Relaxed structures: F-43m TiPtSn(110) on F-43m TiNiSn(110)

1 cell of TiPtSn(110) on 1 of TiNiSn(110), with [1-10] along [1-10]; the film is strained by −4.6% and −4.6% in the plane and +4.2% along its normal. The learned potential PET-MAD placed the film on the substrate, for up to three pairs of terminations. DFT then relaxed up to 6 Å on each side of the interface, with the rest of the substrate held and the rest of the film rigid, and the same atoms of each slab alone.

The interface (11 Ni, 11 Pt, 22 Sn and 22 Ti atoms), relaxed in r2SCAN+rVV10:
66
Lattice="4.1671 0 0 0 5.8931 0 0 0 60.48" pbc="T T F"
Sn 0.001 2.871 7.185
Ni 2.085 4.353 7.46
Ti 0.001 5.792 7.472
Sn 2.084 0.012 9.447
Ni 0 1.463 9.408
Ti 2.086 2.945 9.377
Ti 0.001 0.003 11.505
Sn 0 2.948 11.484
Ni 2.084 4.418 11.502
Sn 2.084 0 13.568
Ni 0 1.473 13.568
Ti 2.084 2.947 13.568
Ti 0 0 15.652
Sn 0 2.947 15.652
Ni 2.084 4.42 15.652
Sn 2.084 0 17.735
Ni 0 1.473 17.735
Ti 2.084 2.947 17.735
Ti 0 0 19.819
Sn 0 2.947 19.819
Ni 2.084 4.42 19.819
Sn 2.084 0 21.903
Ni 0 1.473 21.903
Ti 2.084 2.947 21.903
Ti 4.166 0.003 23.979
Sn 4.166 2.951 23.977
Ni 2.083 4.422 23.982
Sn 2.082 0.01 26.058
Ni 4.166 1.478 26.055
Ti 2.082 2.955 26.053
Ti 4.165 0.005 28.127
Sn 4.165 2.991 28.101
Ni 2.081 4.436 28.145
Pt 4.165 1.517 30.325
Ti 2.081 3.002 30.308
Sn 2.081 5.826 30.259
Ti 4.164 0.061 32.571
Sn 4.164 2.921 32.574
Pt 2.081 4.482 32.564
Pt 4.164 1.535 34.841
Ti 2.08 3.012 34.837
Sn 2.081 5.867 34.835
Ti 4.164 0.066 37.104
Sn 4.165 2.924 37.105
Pt 2.081 4.481 37.104
Pt 4.165 1.534 39.38
Ti 2.08 3.012 39.38
Sn 2.081 5.871 39.381
Ti 4.164 0.066 41.656
Sn 4.165 2.924 41.657
Pt 2.081 4.481 41.656
Pt 4.165 1.534 43.932
Ti 2.08 3.012 43.932
Sn 2.081 5.871 43.933
Ti 4.164 0.066 46.208
Sn 4.165 2.924 46.209
Pt 2.081 4.481 46.208
Pt 4.163 1.529 48.469
Ti 2.081 3.01 48.453
Sn 2.08 5.866 48.481
Sn 4.163 2.946 50.7
Ti 4.165 0.054 50.777
Pt 2.08 4.485 50.75
Pt 4.163 1.409 52.874
Ti 2.08 2.854 52.875
Sn 2.077 5.638 53.322

The strained slab of F-43m TiPtSn(110) alone (11 Pt, 11 Sn and 11 Ti atoms), relaxed in r2SCAN+rVV10:
33
Lattice="4.1671 0 0 0 5.8931 0 0 0 38.4" pbc="T T F"
Sn 2.081 5.633 7.472
Pt 4.165 1.417 7.993
Ti 2.081 2.888 8.001
Ti 4.164 0.077 10.083
Pt 2.081 4.486 10.086
Sn 4.164 2.95 10.154
Pt 4.164 1.547 12.396
Ti 2.081 3.022 12.393
Sn 2.081 5.873 12.367
Ti 4.164 0.08 14.65
Sn 4.165 2.938 14.651
Pt 2.082 4.495 14.65
Pt 4.165 1.548 16.926
Ti 2.081 3.026 16.926
Sn 2.081 5.885 16.927
Ti 4.164 0.08 19.202
Sn 4.165 2.938 19.203
Pt 2.082 4.495 19.202
Pt 4.165 1.548 21.478
Ti 2.081 3.026 21.478
Sn 2.081 5.885 21.479
Ti 4.164 0.08 23.754
Sn 4.165 2.938 23.755
Pt 2.082 4.495 23.754
Pt 4.164 1.542 26.015
Ti 2.081 3.024 25.999
Sn 2.081 5.88 26.027
Sn 4.164 2.959 28.246
Ti 4.165 0.068 28.323
Pt 2.08 4.498 28.296
Pt 4.164 1.423 30.42
Ti 2.08 2.868 30.421
Sn 2.077 5.652 30.868
